Relaxed structures: CaLaIr

In CaLaIr, one Ca atom in 8 was replaced by Sr or Hf. All runs used one cell of 24 atoms, in which the atoms and the lattice relaxed.

Sr substituting for Ca in CaLaIr (Pnma), 1 in 8, relaxed in r2SCAN:
24
Lattice="0 -8.9816 0 8.2243 -4.4908 -0.0041 -0.0045 4.4908 8.789" pbc="T T T"
La 5.45 -7.859 0.646
La 5.44 -3.368 0.655
Ir 2.301 -3.368 0.916
Ir 2.261 -7.859 0.964
Ca 8.066 -10.092 1.445
Ca 8.066 -5.626 1.445
Ca 3.942 -5.597 2.927
Ca 3.942 -1.139 2.927
Ir 6.439 -7.859 3.409
Ir 6.374 -3.368 3.45
La 1.297 1.123 3.733
La 1.316 -3.368 3.752
La 6.92 -10.108 5.02
La 6.92 -5.61 5.02
Ir 1.802 -5.602 5.327
Ir 1.802 -1.135 5.327
Ca 4.283 -3.368 5.833
Sr 4.239 -7.859 5.887
Ca 0.166 1.123 7.338
Ca 0.134 -3.368 7.353
Ir 5.961 -5.598 7.857
Ir 5.961 -1.138 7.857
La 2.778 -5.58 8.165
La 2.778 -1.156 8.165

Sr substituting for Ca in CaLaIr (Pnma), 1 in 8, relaxed in PBEsol:
24
Lattice="0 -9.028 0 7.9834 -4.514 0.0009 0.001 4.514 8.7022" pbc="T T T"
La 5.249 -7.899 0.661
La 5.248 -3.385 0.664
Ir 2.253 -3.385 0.926
Ir 2.218 -7.899 0.96
Ca 7.816 -10.142 1.437
Ca 7.816 -5.657 1.437
Ca 3.818 -5.623 2.901
Ca 3.818 -1.148 2.901
Ir 6.272 -7.899 3.37
Ir 6.21 -3.385 3.41
La 1.248 -3.385 3.7
La 1.226 1.128 3.678
La 6.752 -10.16 4.998
La 6.752 -5.639 4.998
Ir 1.737 -5.636 5.29
Ir 1.737 -1.135 5.29
Sr 4.128 -7.899 5.815
Ca 4.171 -3.385 5.782
Ca 0.155 -3.385 7.279
Ca 0.175 1.129 7.268
Ir 5.767 -5.626 7.771
Ir 5.767 -1.145 7.771
La 2.739 -5.614 8.066
La 2.739 -1.157 8.066

Hf substituting for Ca in CaLaIr (Pnma), 1 in 8, relaxed in r2SCAN:
24
Lattice="0 -9.0451 0 7.8729 -4.5226 0.3152 0.3407 4.5226 9.0559" pbc="T T T"
Ir 2.1 -7.914 0.751
La 5.309 -3.392 0.831
La 5.072 -7.914 0.884
Ir 2.271 -3.392 1.305
Ca 7.797 -10.034 1.794
Ca 7.797 -5.795 1.794
Ca 4.031 -5.549 3.221
Ca 4.031 -1.235 3.221
La 1.247 1.131 3.618
Ir 6.181 -3.392 3.946
Ir 5.886 -7.914 3.99
La 1.419 -3.392 3.961
Ir 2.181 -5.886 5.522
Ir 2.181 -0.898 5.522
La 6.705 -10.116 5.582
La 6.705 -5.713 5.582
Hf 3.838 -7.914 5.714
Ca 4.142 -3.392 6.22
Ca 0.45 1.131 7.431
Ca 0.542 -3.392 7.598
La 3.137 -5.809 8.493
Ir 6.202 -5.596 8.49
Ir 6.202 -1.188 8.49
La 3.137 -0.975 8.493

Hf substituting for Ca in CaLaIr (Pnma), 1 in 8, relaxed in PBEsol:
24
Lattice="0 -9.1261 0 7.6026 -4.563 0.1729 0.1719 4.563 8.8899" pbc="T T T"
Ir 2.033 -7.985 0.762
La 4.903 -7.985 0.801
La 5.049 -3.422 0.788
Ir 2.114 -3.422 1.154
Ca 7.526 -10.158 1.624
Ca 7.526 -5.812 1.624
Ca 3.797 -5.658 3.065
Ca 3.797 -1.186 3.065
La 1.138 1.141 3.558
Ir 5.867 -3.422 3.742
Ir 5.692 -7.985 3.85
La 1.28 -3.422 3.857
La 6.456 -10.249 5.364
Ir 2.024 -5.954 5.387
La 6.456 -5.721 5.364
Ir 2.024 -0.89 5.387
Hf 3.727 -7.985 5.647
Ca 3.956 -3.422 6.054
Ca 0.298 -3.422 7.449
Ca 0.312 1.141 7.353
La 2.873 -5.82 8.24
Ir 5.787 -5.665 8.189
Ir 5.787 -1.179 8.189
La 2.873 -1.025 8.24
